Relaxed surfaces of PdRhCo6 (Fm-3m)

Miller indices refer to the conventional cell with roughly a = 7.3 Å. A slab's termination, or an adsorbate's site, needn't be the most stable one. Unless it was free, the lattice is the bulk crystal's, which may come from another functional.

A (111) slab (18 Co, 3 Pd and 3 Rh atoms, net moment 39.2 μB), relaxed in r2SCAN with the first 8 atoms held:
24
Lattice="5.134 0 0 -2.567 4.4462 0 0 0 24.8198" pbc="T T F"
Pd 0 0 11.362
Co 2.567 0 11.362
Co -1.284 2.223 11.362
Co 1.284 2.223 11.362
Co 0 1.482 13.458
Rh 2.567 1.482 13.458
Co -1.284 3.705 13.458
Co 1.284 3.705 13.458
Pd 2.567 1.482 7.049
Co 0 1.451 7.298
Co -1.31 3.721 7.298
Co 1.31 3.721 7.298
Co 1.296 0.748 9.226
Co 3.838 0.748 9.226
Co 2.567 2.95 9.226
Rh 0 2.964 9.29
Pd 0 2.964 15.539
Co 1.286 0.742 15.603
Co 3.848 0.742 15.603
Co 2.567 2.961 15.603
Co 2.567 0.021 17.565
Co 1.302 2.213 17.565
Co 3.832 2.213 17.565
Rh 0 0 17.673

A (331) slab (42 Co, 7 Pd and 7 Rh atoms, net moment 92 μB), relaxed in r2SCAN with the first 24 atoms held:
56
Lattice="5.134 0 0 2.567 11.1894 0 0 0 25.167" pbc="T T F"
Co 1.284 2.65 10.501
Co 3.851 2.65 10.501
Co 2.567 8.245 10.501
Pd 5.134 8.245 10.501
Co 2.567 4.711 11.334
Rh 5.134 4.711 11.334
Co 3.851 10.306 11.334
Co 6.418 10.306 11.334
Co 2.567 1.178 12.167
Pd 5.134 1.178 12.167
Co 3.851 6.773 12.167
Co 6.418 6.773 12.167
Co 1.284 3.239 13
Co 3.851 3.239 13
Rh 2.567 8.834 13
Co 5.134 8.834 13
Pd 2.567 5.3 13.833
Co 5.134 5.3 13.833
Co 3.851 10.895 13.833
Co 6.418 10.895 13.833
Rh 2.567 1.767 14.666
Co 5.134 1.767 14.666
Co 3.851 7.361 14.666
Co 6.418 7.361 14.666
Pd 2.567 11.139 7.113
Co 2.567 0.083 7.384
Co 3.965 5.688 7.368
Co 6.303 5.688 7.368
Rh 2.567 7.725 7.991
Co 1.205 2.023 8.122
Co 3.929 2.023 8.122
Co 5.134 7.63 8.086
Pd 2.567 4.077 8.723
Co 5.134 4.115 8.799
Co 3.847 9.732 8.827
Co 6.421 9.732 8.827
Co 5.134 0.557 9.624
Rh 2.567 0.588 9.734
Co 3.81 6.188 9.669
Co 6.458 6.188 9.669
Pd 5.134 9.424 15.449
Co 1.238 3.798 15.504
Co 3.896 3.798 15.504
Co 2.567 9.427 15.516
Co 1.278 0.293 16.331
Co 3.856 0.293 16.331
Co 2.567 5.925 16.366
Rh 5.134 5.948 16.393
Co 2.567 2.411 17.055
Co 3.789 7.975 17.081
Co 6.479 7.975 17.081
Pd 5.134 2.288 17.304
Co 1.387 4.396 17.773
Co 3.747 4.396 17.773
Co 5.134 9.951 17.829
Rh 2.567 10.054 17.93

A (110) slab (24 Co, 4 Pd and 4 Rh atoms, net moment 52.7 μB), relaxed in r2SCAN:
32
Lattice="5.134 0 0 0 7.2606 0 0 0 24.6081" pbc="T T F"
Co 1.379 1.851 7.403
Co 3.755 1.851 7.403
Pd 0 7.142 8.309
Rh 0 3.727 8.443
Co 2.567 3.565 8.55
Co 2.567 0.093 8.571
Co 1.213 1.8 9.727
Co 3.921 1.8 9.727
Co 1.301 5.454 9.748
Co 3.833 5.454 9.748
Co 0 3.634 10.987
Co 0 7.236 10.962
Pd 2.567 3.611 11.058
Rh 2.567 7.255 11.061
Co 1.285 1.806 12.316
Co 3.849 1.806 12.316
Co 1.282 5.437 12.292
Co 3.852 5.437 12.292
Rh 0 3.625 13.547
Pd 0 7.242 13.55
Co 2.567 0.003 13.621
Co 2.567 3.606 13.647
Co 1.266 1.824 14.86
Co 3.868 1.824 14.86
Co 1.354 5.431 14.881
Co 3.78 5.431 14.881
Co 0 3.723 16.037
Co 0 7.195 16.058
Rh 2.567 0.097 16.165
Pd 2.567 3.511 16.3
Co 1.188 5.481 17.205
Co 3.946 5.481 17.205

A (211) slab (42 Co, 7 Pd and 7 Rh atoms, net moment 92.2 μB), relaxed in r2SCAN with the first 20 atoms held:
56
Lattice="5.134 0 0 0 12.5758 0 0 0 24.7145" pbc="T T F"
Co 0 4.192 10.875
Pd 2.567 4.192 10.875
Co 0 10.48 10.875
Rh 2.567 10.48 10.875
Co 1.284 2.096 11.616
Co 3.851 2.096 11.616
Co 1.284 8.384 11.616
Co 3.851 8.384 11.616
Pd 0 0 12.357
Co 2.567 0 12.357
Rh 0 6.288 12.357
Co 2.567 6.288 12.357
Co 1.284 4.192 13.098
Co 3.851 4.192 13.098
Co 1.284 10.48 13.098
Co 3.851 10.48 13.098
Co 0 2.096 13.839
Rh 2.567 2.096 13.839
Co 0 8.384 13.839
Pd 2.567 8.384 13.839
Co 1.269 2.103 7.346
Co 3.865 2.103 7.346
Pd 2.567 12.525 7.801
Rh 2.567 6.351 8.042
Co 0 5.989 8.149
Co 0 12.573 8.067
Co 1.321 4.15 8.616
Co 3.813 4.15 8.616
Co 1.241 10.538 8.768
Co 3.893 10.538 8.768
Pd 0 8.352 9.215
Co 2.567 2.042 9.385
Rh 0 2.121 9.444
Co 2.567 8.402 9.432
Co 1.298 12.561 10.103
Co 3.836 12.561 10.103
Co 1.287 6.317 10.171
Co 3.847 6.317 10.171
Co 1.279 6.314 14.604
Co 3.855 6.314 14.604
Co 1.334 12.553 14.574
Co 3.8 12.553 14.574
Pd 0 4.175 15.272
Co 2.567 4.247 15.309
Co 2.567 10.48 15.322
Rh 0 10.495 15.365
Co 1.249 8.361 15.977
Co 3.885 8.361 15.977
Co 1.334 2.131 16.084
Co 3.8 2.131 16.084
Co 0 0.232 16.522
Co 0 6.315 16.664
Rh 2.567 6.323 16.804
Pd 2.567 12.538 16.83
Co 1.282 4.247 17.391
Co 3.853 4.247 17.391
